Relaxed surfaces of BiHgO2Cl (P21/m)

Miller indices refer to the conventional cell with roughly a = 6.5 Å, b = 4.4 Å, c = 7.7 Å, beta = 96.9°. A slab's termination, or an adsorbate's site, needn't be the most stable one. Unless it was free, the lattice is the bulk crystal's, which may come from another functional.

A (100) slab (6 Bi, 6 Cl, 6 Hg and 12 O atoms), relaxed in r2SCAN+rVV10:
30
Lattice="4.2024 0 0 0 7.5783 0 0 0 33.0214" pbc="T T F"
Cl 3.152 5.527 7.383
Bi 3.152 2.973 9.271
Hg 3.152 6.927 9.269
O 1.051 3.14 10.052
O 3.152 1.152 10.431
O 1.051 6.521 10.427
O 3.152 4.465 10.782
Hg 1.051 0.836 11.549
Bi 1.051 4.747 11.558
Cl 3.152 6.629 13.292
Cl 1.051 2.091 13.67
Bi 3.152 4.015 15.37
Hg 3.152 0.295 15.451
O 1.051 4.239 16.169
O 1.051 0.007 16.451
O 3.152 2.263 16.571
O 3.152 5.609 16.853
Hg 1.051 1.975 17.57
Bi 1.051 5.834 17.651
Cl 3.152 0.179 19.352
Cl 1.051 3.219 19.729
Hg 3.152 1.434 21.472
Bi 3.152 5.101 21.464
O 1.051 5.384 22.239
O 1.051 1.118 22.59
O 3.152 3.328 22.595
O 3.152 6.708 22.969
Hg 1.051 2.921 23.753
Bi 1.051 6.875 23.751
Cl 1.051 4.321 25.638

A (101) slab (6 Bi, 6 Cl, 6 Hg and 12 O atoms), relaxed in r2SCAN+rVV10:
30
Lattice="4.2024 0 0 0 10.5972 0 0 0 26.6413" pbc="T T F"
O 1.051 5.253 7.496
Hg 1.051 7.233 7.544
Cl 1.051 9.547 7.632
Bi 3.152 1.783 8.51
O 1.051 2.323 9.059
O 3.152 3.789 9.136
Bi 1.051 4.491 9.451
Cl 3.152 7.074 9.796
O 3.152 0.925 10.444
Hg 3.152 9.338 10.748
Hg 1.051 1.332 11.48
O 1.051 9.667 11.716
Cl 1.051 3.511 12.698
Bi 3.152 6.066 12.937
O 3.152 8.238 13.189
O 1.051 6.725 13.452
Bi 1.051 8.897 13.704
Cl 3.152 0.855 13.944
O 3.152 5.297 14.925
Hg 3.152 3.034 15.161
Hg 1.051 5.625 15.893
O 1.051 3.441 16.197
Cl 1.051 7.89 16.845
Bi 3.152 10.473 17.19
O 1.051 0.577 17.505
O 3.152 2.043 17.582
Bi 1.051 2.583 18.131
Cl 3.152 5.416 19.01
Hg 3.152 7.731 19.097
O 3.152 9.71 19.145

A (100) slab (8 Bi, 8 Cl, 8 Hg and 16 O atoms), relaxed in r2SCAN+rVV10 with the first 14 atoms held:
40
Lattice="4.2024 0 0 0 7.5783 0 0 0 39.0528" pbc="T T F"
O 1.051 4.238 16.171
O 1.051 7.576 16.436
O 3.152 2.272 16.585
O 3.152 5.61 16.851
Hg 1.051 1.987 17.561
Bi 1.051 5.837 17.65
Cl 3.152 0.205 19.293
Cl 1.051 3.2 19.76
Bi 3.152 5.146 21.403
Hg 3.152 1.418 21.491
O 1.051 5.373 22.202
O 1.051 1.133 22.468
O 3.152 3.407 22.616
O 3.152 6.745 22.882
Cl 3.152 5.535 7.392
Bi 3.152 2.981 9.276
Hg 3.152 6.937 9.276
O 1.051 3.15 10.056
O 3.152 1.16 10.44
O 1.051 6.528 10.432
O 3.152 4.471 10.789
Hg 1.051 0.843 11.557
Bi 1.051 4.754 11.563
Cl 3.152 6.631 13.289
Cl 1.051 2.093 13.682
Bi 3.152 4.018 15.371
Hg 3.152 0.29 15.461
Hg 1.051 3.115 23.592
Bi 1.051 6.965 23.682
Cl 3.152 1.312 25.371
Cl 1.051 4.352 25.764
Hg 3.152 2.562 27.496
Bi 3.152 6.229 27.49
O 1.051 6.513 28.263
O 1.051 2.245 28.613
O 3.152 4.455 28.62
O 3.152 0.255 28.997
Bi 1.051 0.424 29.777
Hg 1.051 4.046 29.777
Cl 1.051 5.448 31.66
